Relaxed point defects in NiGe64 (R-3m)

Each is one defect in a periodic cell, named by the atoms that it adds and removes. Nearby atoms may have rearranged, and its site needn't be the most stable one. Unless it was free, the lattice is the bulk crystal's, which may come from another functional.

One interstitial Mn atom (Ge64MnNi, net moment 4.1 μB), relaxed in r2SCAN with the lattice free:
66
Lattice="-8.0591 4.6583 6.6027 -8.0635 -4.6555 -6.6101 0.0047 -9.3085 6.6027" pbc="T T T"
Ni -8.162 -4.715 -6.327
Ge -6.009 -3.472 -3.717
Ge -7.976 -7.085 -3.636
Ge -10.121 -3.37 -3.636
Ge -8.031 -4.64 -2.93
Ge -2.054 -1.189 -0.592
Ge -8.04 -11.617 -0.455
Ge -14.078 -1.159 -0.455
Ge -10.059 -8.145 -0.389
Ge -6.028 -8.147 -0.395
Ge -8.054 -4.653 -0.444
Ge -4.012 -4.666 -0.419
Ge -12.08 -4.644 -0.389
Ge -10.067 -1.151 -0.395
Ge -6.044 -1.146 -0.419
Ge -8.041 -9.313 0.423
Ge -10.057 -5.81 0.405
Ge -6.039 -5.81 0.393
Ge -12.083 -2.312 0.423
Ge -8.048 -2.329 0.393
Ge -4.034 -2.332 0.373
Mn -1.818 -1.053 1.943
Ge -4.029 -9.301 2.847
Ge -10.067 1.156 2.847
Ge -12.085 -9.295 2.855
Ge -8.015 -9.286 2.889
Ge -14.09 -5.823 2.855
Ge -10.052 -5.807 2.874
Ge -6.02 -5.802 2.862
Ge -1.993 -5.829 2.857
Ge -12.047 -2.303 2.889
Ge -8.032 -2.317 2.862
Ge -3.982 -2.302 2.889
Ge -6.042 1.184 2.857
Ge -6.017 -10.464 3.721
Ge -12.073 -6.974 3.676
Ge -8.032 -6.957 3.704
Ge -4.01 -6.98 3.673
Ge -10.038 -3.482 3.704
Ge -6.018 -3.478 3.698
Ge -12.067 0.016 3.721
Ge -8.047 0.013 3.673
Ge -10.054 -10.364 3.752
Ge -14 -3.53 3.752
Ge -1.984 -3.539 3.762
Ge -4.054 0.047 3.762
Ge -12.076 -6.975 6.143
Ge -4.046 -6.968 6.141
Ge -8.055 -0.024 6.141
Ge -8.048 -6.967 6.175
Ge -10.054 -3.491 6.175
Ge -6.015 -3.476 6.172
Ge -14.072 -8.128 7.029
Ge -10.065 -8.132 6.99
Ge -6.039 -8.136 6.997
Ge -12.073 -4.655 6.99
Ge -4.014 -4.653 7.001
Ge -8.03 -4.639 6.992
Ge -10.062 -1.167 6.997
Ge -6.034 -1.155 7.001
Ge -2.047 -8.068 7.053
Ge -8.007 2.257 7.053
Ge -8.014 -4.63 9.462
Ge -10.054 -5.808 10.179
Ge -6.017 -5.811 10.297
Ge -8.038 -2.31 10.297
